Relaxed structures: R3m GeTe(11-20) on I4/mmm Cs2HgO2(001)

3 cells of GeTe(11-20) on 4 of Cs2HgO2(001), with [1-10-1] along [010]; the film is strained by +2.0% and −4.2% in the plane and −0.5% along its normal. The learned potential PET-MAD placed the film on the substrate, for up to three pairs of terminations. DFT then relaxed up to 6 Å on each side of the interface, with the rest of the substrate held and the rest of the film rigid, and the same atoms of each slab alone.

The interface (24 Cs, 33 Ge, 12 Hg, 24 O and 33 Te atoms), relaxed in r2SCAN+rVV10:
126
Lattice="4.3577 0 0 0 17.4307 0 0 0 57.6" pbc="T T F"
Cs 2.184 2.185 7.034
Cs 2.184 6.543 7.034
Cs 2.184 10.9 7.034
Cs 2.184 15.258 7.034
O 0.009 0.009 7.592
O 0.009 4.367 7.592
O 0.009 8.725 7.592
O 0.009 13.082 7.592
Hg 0.004 0.004 9.557
Hg 0.004 4.362 9.557
Hg 0.004 8.72 9.557
Hg 0.004 13.078 9.557
O 0 0 11.525
O 0 4.358 11.525
O 0 8.715 11.525
O 0 13.073 11.525
Cs 2.179 2.179 11.939
Cs 2.179 6.537 11.939
Cs 2.179 10.894 11.939
Cs 2.179 15.252 11.939
Cs 0 0 14.435
Cs 0 4.358 14.435
Cs 0 8.715 14.435
Cs 0 13.073 14.435
O 2.179 2.179 14.848
O 2.179 6.537 14.848
O 2.179 10.894 14.848
O 2.179 15.252 14.848
Hg 2.179 2.179 16.831
Hg 2.179 6.537 16.831
Hg 2.179 10.894 16.831
Hg 2.179 15.252 16.831
O 2.179 2.179 18.815
O 2.179 6.537 18.815
O 2.179 10.894 18.815
O 2.179 15.252 18.815
Cs 0 0 19.228
Cs 0 4.358 19.228
Cs 0 8.715 19.228
Cs 0 13.073 19.228
Cs 2.179 2.179 21.724
Cs 2.179 6.537 21.724
Cs 2.179 10.894 21.724
Cs 2.179 15.252 21.724
O 4.353 4.215 22.04
O 4.356 8.699 22.03
O 0.009 13.143 22.041
O 4.335 17.375 22.626
Hg 0.019 4.465 23.996
Hg 0.017 8.771 24.002
Hg 4.322 12.961 24
Hg 0.034 0.247 24.53
O 0.046 4.746 25.922
O 0.037 8.834 25.948
O 4.265 12.811 25.946
O 0.152 0.738 26.496
Cs 2.21 6.823 26.628
Cs 2.08 14.454 26.796
Cs 2.228 3.064 26.92
Cs 2.225 10.65 26.867
Ge 4.001 17.292 28.002
Te 0.175 1.713 29.749
Te 0.02 7.784 29.764
Ge 0.017 5.111 29.94
Te 0.051 13.692 29.873
Ge 0.063 11.047 30.042
Te 2.158 4.8 31.719
Ge 2.389 7.784 31.691
Ge 2.614 1.745 31.764
Te 2.205 10.694 31.796
Ge 2.488 13.693 31.822
Te 2.258 16.432 31.875
Ge 0.289 16.501 33.801
Te 0.117 1.909 33.872
Te 0.051 7.723 33.864
Te 0.097 13.523 33.932
Ge 0.343 4.938 34.018
Ge 0.339 10.742 34.039
Ge 2.604 1.877 35.986
Te 2.295 4.809 35.988
Ge 2.604 7.687 35.986
Te 2.295 10.619 35.988
Ge 2.604 13.497 35.986
Te 2.295 16.429 35.988
Te 0.116 1.903 38.065
Ge 0.425 4.782 38.064
Te 0.116 7.714 38.065
Ge 0.425 10.592 38.064
Te 0.116 13.524 38.065
Ge 0.425 16.402 38.064
Ge 2.604 1.877 40.142
Te 2.295 4.809 40.143
Ge 2.604 7.687 40.142
Te 2.295 10.619 40.143
Ge 2.604 13.497 40.142
Te 2.295 16.429 40.143
Te 0.116 1.903 42.221
Ge 0.425 4.782 42.22
Te 0.116 7.714 42.221
Ge 0.425 10.592 42.22
Te 0.116 13.524 42.221
Ge 0.425 16.402 42.22
Ge 2.604 1.877 44.298
Te 2.295 4.809 44.299
Ge 2.604 7.687 44.298
Te 2.295 10.619 44.299
Ge 2.604 13.497 44.298
Te 2.295 16.429 44.299
Ge 0.314 4.679 46.241
Ge 0.314 10.489 46.241
Ge 0.314 16.3 46.241
Te 0.097 1.94 46.372
Te 0.097 7.751 46.372
Te 0.097 13.561 46.372
Te 2.242 4.864 48.419
Te 2.242 10.675 48.419
Te 2.242 16.485 48.419
Ge 2.407 1.885 48.7
Ge 2.407 7.695 48.7
Ge 2.407 13.505 48.7
Ge 0.113 4.67 50.209
Ge 0.113 10.48 50.209
Ge 0.113 16.29 50.209
Te 0.1 1.995 50.577
Te 0.1 7.806 50.577
Te 0.1 13.616 50.577

The strained slab of R3m GeTe(11-20) alone (33 Ge and 33 Te atoms), relaxed in r2SCAN+rVV10:
66
Lattice="4.3577 0 0 0 17.4307 0 0 0 34.56" pbc="T T F"
Ge 1.779 16.973 6.647
Te 3.986 1.375 6.811
Te 0.046 7.653 7.006
Te 0.055 13.726 7.096
Ge 0.038 11.044 7.244
Ge 0.051 4.998 7.291
Ge 2.371 7.77 8.885
Te 2.166 10.68 9.035
Ge 2.422 13.651 8.982
Te 2.19 4.809 9.101
Ge 2.559 1.859 9.187
Te 2.231 16.447 9.293
Te 0.078 1.952 11.215
Te 0.023 7.765 11.182
Te 0.035 13.548 11.225
Ge 0.313 5.004 11.333
Ge 0.334 10.757 11.323
Ge 0.273 16.5 11.272
Ge 2.56 1.936 13.302
Te 2.251 4.868 13.303
Ge 2.56 7.747 13.302
Te 2.251 10.678 13.303
Ge 2.56 13.557 13.302
Te 2.251 16.489 13.303
Te 0.072 1.963 15.381
Ge 0.381 4.841 15.38
Te 0.072 7.773 15.381
Ge 0.381 10.652 15.38
Te 0.072 13.584 15.381
Ge 0.381 16.462 15.38
Ge 2.56 1.936 17.458
Te 2.251 4.868 17.459
Ge 2.56 7.747 17.458
Te 2.251 10.678 17.459
Ge 2.56 13.557 17.458
Te 2.251 16.489 17.459
Te 0.072 1.963 19.537
Ge 0.381 4.841 19.536
Te 0.072 7.773 19.537
Ge 0.381 10.652 19.536
Te 0.072 13.584 19.537
Ge 0.381 16.462 19.536
Ge 2.56 1.936 21.613
Te 2.251 4.868 21.615
Ge 2.56 7.747 21.613
Te 2.251 10.678 21.615
Ge 2.56 13.557 21.613
Te 2.251 16.489 21.615
Ge 0.27 4.739 23.557
Ge 0.27 10.549 23.557
Ge 0.27 16.359 23.557
Te 0.053 2 23.688
Te 0.053 7.81 23.688
Te 0.053 13.62 23.688
Te 2.197 4.924 25.735
Te 2.197 10.734 25.735
Te 2.197 16.544 25.735
Ge 2.362 1.944 26.016
Ge 2.362 7.754 26.016
Ge 2.362 13.565 26.016
Ge 0.069 4.729 27.525
Ge 0.069 10.54 27.525
Ge 0.069 16.35 27.525
Te 0.055 2.055 27.893
Te 0.055 7.865 27.893
Te 0.055 13.675 27.893
